Relaxed structures: Fm-3m ScSb(100) on I-42d AgAlSe2(110)

8 cells of ScSb(100) on 3 of AgAlSe2(110), with [01-1] along [1-10]; the film is strained by +1.8% and −1.8% in the plane and +0.2% along its normal. The learned potential PET-MAD placed the film on the substrate, for up to three pairs of terminations. DFT then relaxed up to 6 Å on each side of the interface, with the rest of the substrate held and the rest of the film rigid, and the same atoms of each slab alone.

The interface (27 Ag, 27 Al, 32 Sb, 32 Sc and 54 Se atoms), relaxed in r2SCAN+rVV10:
172
Lattice="5.186 6.6733 0 -15.4736 6.6733 0 0 0 43.2" pbc="T T F"
Se 0.319 2.667 7.091
Se -8.268 9.34 7.091
Se -1.382 9.34 7.091
Se -11.172 5.794 7.763
Se -4.285 5.794 7.763
Se 2.602 5.794 7.763
Ag -0.283 0.434 8.201
Al -4.797 3.531 8.24
Al 2.09 3.531 8.24
Ag -8.87 7.108 8.201
Ag -1.983 7.108 8.201
Al -6.497 10.205 8.24
Ag -7.41 3.204 9.503
Ag -0.524 3.204 9.503
Ag -9.111 9.877 9.503
Se -3.205 2.456 9.629
Se -11.792 9.13 9.629
Se -4.906 9.13 9.629
Al -12.052 6.742 9.749
Al -5.165 6.742 9.749
Al 1.721 6.742 9.749
Se -7.397 5.883 9.973
Se -0.511 5.883 9.973
Se -9.098 12.556 9.973
Se -10.882 5.981 11.718
Se -3.995 5.981 11.718
Se 2.892 5.981 11.718
Ag -4.302 3.347 11.877
Ag 2.584 3.347 11.877
Al -8.601 6.665 11.879
Al -1.714 6.665 11.879
Al 5.172 6.665 11.879
Ag -6.003 10.02 11.877
Se 0.114 2.384 11.993
Se -8.473 9.058 11.993
Se -1.586 9.058 11.993
Se -7.608 5.718 13.826
Se -0.722 5.717 13.826
Se -9.309 12.391 13.826
Al -7.737 3.337 13.98
Al -0.85 3.337 13.98
Ag -12.03 6.673 13.98
Ag -5.144 6.673 13.98
Ag 1.743 6.673 13.98
Al -9.437 10.01 13.98
Se -3.126 2.624 14.134
Se -11.713 9.297 14.134
Se -4.826 9.297 14.134
Se 0.318 2.624 15.939
Se -8.269 9.297 15.939
Se -1.383 9.297 15.939
Ag 0 0 16.093
Al -4.293 3.337 16.093
Al 2.593 3.337 16.093
Ag -8.587 6.673 16.093
Ag -1.7 6.673 16.093
Al -5.994 10.01 16.093
Se -11.052 5.718 16.247
Se -4.165 5.718 16.247
Se 2.722 5.717 16.247
Se -3.315 2.381 18.052
Se -11.902 9.054 18.052
Se -5.015 9.054 18.052
Ag -7.737 3.337 18.206
Ag -0.85 3.337 18.206
Al -12.03 6.673 18.206
Al -5.144 6.673 18.206
Al 1.743 6.673 18.206
Ag -9.437 10.01 18.206
Se -7.419 5.961 18.36
Se -0.533 5.961 18.36
Se -9.12 12.634 18.36
Se -3.917 5.86 20.041
Se 2.99 5.813 20.082
Se -10.918 5.996 20.209
Ag -6.155 10.048 20.242
Ag -4.278 3.257 20.314
Al -8.627 6.693 20.309
Al -1.717 6.705 20.275
Se -1.545 9.065 20.397
Al -10.255 13.32 20.369
Se 0.187 2.37 20.474
Se -8.594 9.084 20.567
Ag -12.705 9.806 20.572
Ag 1.621 6.853 21.98
Ag -5.235 6.707 22.07
Se -7.623 5.72 22.231
Se -0.773 5.796 22.239
Al -7.741 3.353 22.318
Al -0.92 3.421 22.328
Se -4.765 9.239 22.387
Se -9.286 12.404 22.417
Ag -12.022 6.768 22.53
Se -3.158 2.706 22.58
Al -9.396 9.996 22.659
Se -11.705 9.365 23.028
Se -1.374 9.294 24.269
Se 0.115 2.804 24.367
Al -4.362 3.594 24.446
Se -4.389 5.931 24.432
Se 2.352 6.209 24.437
Se -7.929 9.052 24.353
Ag -1.849 6.589 24.518
Al -5.671 9.906 24.476
Al 2.26 3.885 24.562
Se -10.764 5.572 24.56
Ag 5.054 6.639 24.622
Ag -8.256 6.394 24.779
Sb -4.581 8.938 26.827
Sb -3.78 2.962 26.975
Sc -4.145 5.978 27.034
Sc 1.723 6.695 27.047
Sc -1.626 9.292 27.036
Sc -0.849 3.426 27.1
Sc -10.078 5.255 27.127
Sb -7.106 5.562 27.103
Sb -1.183 6.335 27.137
Sc -7.56 8.502 27.149
Sb 2.066 3.768 27.242
Sb -10.398 8.137 27.196
Sb -0.577 0.519 27.276
Sb -7.776 11.396 27.274
Sc -13.208 7.531 27.433
Sc -10.548 11.001 27.453
Sc -3.897 3.069 30.047
Sc -7.117 5.569 30.031
Sc -1.305 6.402 30.047
Sc -4.536 8.912 30.024
Sb -1.62 9.32 30.03
Sc -0.674 0.558 30.15
Sb -0.984 3.477 30.075
Sc 1.928 3.907 30.148
Sb -10.007 5.131 30.129
Sb -4.209 5.988 30.064
Sb 1.611 6.822 30.086
Sc -10.309 8.044 30.113
Sb -7.406 8.475 30.115
Sc -7.707 11.385 30.142
Sb -13.227 7.653 30.238
Sb -10.643 10.978 30.249
Sb -0.664 0.557 33.007
Sb -3.884 3.06 33.007
Sb 1.929 3.894 33.007
Sb -7.105 5.562 33.007
Sb -1.291 6.396 33.007
Sb -10.325 8.065 33.007
Sb -4.511 8.899 33.007
Sb -7.732 11.401 33.007
Sc -0.977 3.474 33.099
Sc -10.01 5.143 33.099
Sc -4.197 5.977 33.099
Sc 1.616 6.811 33.099
Sc -13.23 7.645 33.099
Sc -7.417 8.479 33.099
Sc -1.604 9.314 33.099
Sc -10.637 10.982 33.099
Sc -0.666 0.56 35.833
Sc -3.886 3.063 35.833
Sc 1.927 3.897 35.833
Sc -7.106 5.565 35.833
Sc -1.293 6.399 35.833
Sc -10.326 8.068 35.833
Sc -4.513 8.902 35.833
Sc -7.733 11.405 35.833
Sb -0.978 3.478 36.134
Sb -10.011 5.147 36.134
Sb -4.198 5.981 36.134
Sb 1.616 6.815 36.134
Sb -13.231 7.649 36.134
Sb -7.418 8.483 36.134
Sb -1.605 9.318 36.134
Sb -10.638 10.986 36.134

The strained slab of Fm-3m ScSb(100) alone (32 Sb and 32 Sc atoms), relaxed in r2SCAN+rVV10:
64
Lattice="5.186 6.6733 0 -15.4736 6.6733 0 0 0 22.4" pbc="T T F"
Sb -0.673 0.561 6.673
Sb -3.893 3.064 6.673
Sb 1.921 3.898 6.673
Sb -7.113 5.566 6.673
Sb -1.3 6.401 6.673
Sb -10.333 8.069 6.673
Sb -4.52 8.903 6.673
Sb -7.74 11.406 6.673
Sc -0.986 3.481 6.946
Sc -10.02 5.149 6.946
Sc -4.207 5.984 6.946
Sc 1.607 6.818 6.946
Sc -13.24 7.652 6.946
Sc -7.427 8.486 6.946
Sc -1.613 9.32 6.946
Sc -10.647 10.988 6.946
Sc -0.673 0.558 9.671
Sc -3.893 3.061 9.671
Sc 1.92 3.895 9.671
Sc -7.113 5.563 9.671
Sc -1.3 6.397 9.671
Sc -10.333 8.066 9.671
Sc -4.52 8.9 9.671
Sc -7.74 11.402 9.671
Sb -0.987 3.478 9.793
Sb -10.02 5.146 9.793
Sb -4.207 5.98 9.793
Sb 1.607 6.814 9.793
Sb -13.24 7.649 9.793
Sb -7.427 8.483 9.793
Sb -1.614 9.317 9.793
Sb -10.647 10.985 9.793
Sb -0.673 0.554 12.627
Sb -3.893 3.056 12.627
Sb 1.92 3.89 12.627
Sb -7.113 5.559 12.627
Sb -1.3 6.393 12.627
Sb -10.333 8.061 12.627
Sb -4.52 8.895 12.627
Sb -7.74 11.398 12.627
Sc -0.985 3.471 12.72
Sc -10.019 5.139 12.72
Sc -4.206 5.973 12.72
Sc 1.608 6.808 12.72
Sc -13.239 7.642 12.72
Sc -7.426 8.476 12.72
Sc -1.613 9.31 12.72
Sc -10.646 10.978 12.72
Sc -0.674 0.557 15.454
Sc -3.894 3.059 15.454
Sc 1.919 3.893 15.454
Sc -7.114 5.562 15.454
Sc -1.301 6.396 15.454
Sc -10.335 8.064 15.454
Sc -4.522 8.899 15.454
Sc -7.742 11.401 15.454
Sb -0.986 3.475 15.754
Sb -10.019 5.143 15.754
Sb -4.206 5.978 15.754
Sb 1.607 6.812 15.754
Sb -13.24 7.646 15.754
Sb -7.426 8.48 15.754
Sb -1.613 9.314 15.754
Sb -10.646 10.982 15.754
